Relaxed crystal structures

CuSeS (P213), relaxed in PBE:
{"group": "P2_13", "cell": {"a": 5.999}, "sites": [["Cu", "4a", 0.9868, 0.9868, 0.9868], ["S", "4a", 0.3965, 0.3965, 0.3965], ["Se", "4a", 0.6093, 0.6093, 0.6093]]}

Cu2SeS4 (C2), relaxed in PBE:
{"group": "C2", "cell": {"a": 17.743, "b": 5.182, "c": 4.904, "beta": 105.45}, "sites": [["Cu", "4c", 0.2557, 0.467, 0.0319], ["Se", "2a", 0, 0.5475, 0], ["S", "4c", 0.0746, 0.2931, 0.8231], ["S", "4c", 0.1757, 0.2115, 0.167]]}

CuSeS8 (C2), relaxed in PBE:
{"group": "C2", "cell": {"a": 55.103, "b": 5.256, "c": 5.383, "beta": 102.3}, "sites": [["Cu", "4c", 0.2524, 0.64, 0.0297], ["S", "4c", 0.0112, 0.4618, 0.8678], ["S", "4c", 0.0396, 0.2025, 0.9872], ["S", "4c", 0.0682, 0.3934, 0.2285], ["S", "4c", 0.0894, 0.5725, 1.0048], ["S", "4c", 0.1164, 0.3199, 0.9437], ["S", "4c", 0.1471, 0.3661, 0.2352], ["Se", "4c", 0.1704, 0.6775, 1.116], ["S", "4c", 0.1945, 0.494, 0.8972], ["S", "4c", 0.2274, 0.3877, 0.1732]]}

CuSe2S7 (C2), relaxed in PBE:
{"group": "C2", "cell": {"a": 55.488, "b": 5.325, "c": 5.104, "beta": 95.86}, "sites": [["Cu", "4c", 0.2521, 0.634, 0.0278], ["S", "4c", 0.0133, 0.4237, 0.8713], ["S", "4c", 0.0397, 0.1666, 1.0063], ["S", "4c", 0.0647, 0.3533, 0.2666], ["S", "4c", 0.0882, 0.5434, 0.0451], ["S", "4c", 0.1158, 0.3003, 0.9652], ["S", "4c", 0.1436, 0.3341, 0.2622], ["Se", "4c", 0.1669, 0.6589, 0.1592], ["Se", "4c", 0.195, 0.5041, 0.8922], ["S", "4c", 0.227, 0.3827, 0.1926]]}

CuSe2S7 (C2), no spin, relaxed in PBE:
{"group": "C2", "cell": {"a": 55.202, "b": 5.392, "c": 5.029, "beta": 95.3}, "sites": [["Cu", "4c", 0.252, 0.634, 0.0245], ["S", "4c", 0.014, 0.352, 0.8759], ["S", "4c", 0.0397, 0.0925, 1.0147], ["Se", "4c", 0.0661, 0.28, 0.3115], ["S", "4c", 0.0916, 0.4748, 0.0632], ["S", "4c", 0.1195, 0.2353, 0.9872], ["S", "4c", 0.1477, 0.2831, 0.2819], ["S", "4c", 0.1673, 0.5953, 0.1826], ["Se", "4c", 0.1945, 0.4921, 0.9108], ["S", "4c", 0.2276, 0.3833, 0.2036]]}

CuSe3S6 (C2), relaxed in PBE:
{"group": "C2", "cell": {"a": 55.9, "b": 5.404, "c": 5.066, "beta": 96.47}, "sites": [["Cu", "4c", 0.2518, 0.634, 0.023], ["S", "4c", 0.0135, 0.3207, 0.8762], ["S", "4c", 0.0393, 0.0631, 0.0153], ["Se", "4c", 0.066, 0.2537, 0.3076], ["S", "4c", 0.0902, 0.4505, 0.0587], ["Se", "4c", 0.1195, 0.1977, 0.9674], ["S", "4c", 0.15, 0.2704, 0.2785], ["S", "4c", 0.1681, 0.584, 0.1693], ["Se", "4c", 0.1949, 0.4843, 0.9033], ["S", "4c", 0.228, 0.3831, 0.1992]]}

CuSe2S7 (C2), no spin, relaxed in PBE:
{"group": "C2", "cell": {"a": 55.12, "b": 5.238, "c": 4.979, "beta": 96.84}, "sites": [["Cu", "4c", 0.2531, 0.634, 0.0373], ["S", "4c", 0.0138, 0.4911, 0.8753], ["S", "4c", 0.0401, 0.228, 1.0246], ["S", "4c", 0.0651, 0.4145, 0.3008], ["S", "4c", 0.0892, 0.608, 0.0838], ["S", "4c", 0.1162, 0.3553, 0.9959], ["S", "4c", 0.1449, 0.3752, 0.3028], ["S", "4c", 0.1674, 0.6759, 0.2135], ["Se", "4c", 0.1932, 0.5435, 0.9412], ["Se", "4c", 0.2277, 0.3793, 0.2543]]}

CuSe3S6 (C2), relaxed in PBE:
{"group": "C2", "cell": {"a": 55.921, "b": 5.252, "c": 5.028, "beta": 98.17}, "sites": [["Cu", "4c", 0.253, 0.634, 0.0364], ["S", "4c", 0.0131, 0.4749, 0.8731], ["S", "4c", 0.0394, 0.2115, 0.0145], ["S", "4c", 0.065, 0.3942, 0.2884], ["S", "4c", 0.0875, 0.5995, 0.0753], ["Se", "4c", 0.1154, 0.3392, 0.951], ["S", "4c", 0.1466, 0.3585, 0.2775], ["S", "4c", 0.1681, 0.664, 0.1973], ["Se", "4c", 0.1938, 0.5427, 0.9309], ["Se", "4c", 0.228, 0.3802, 0.2468]]}
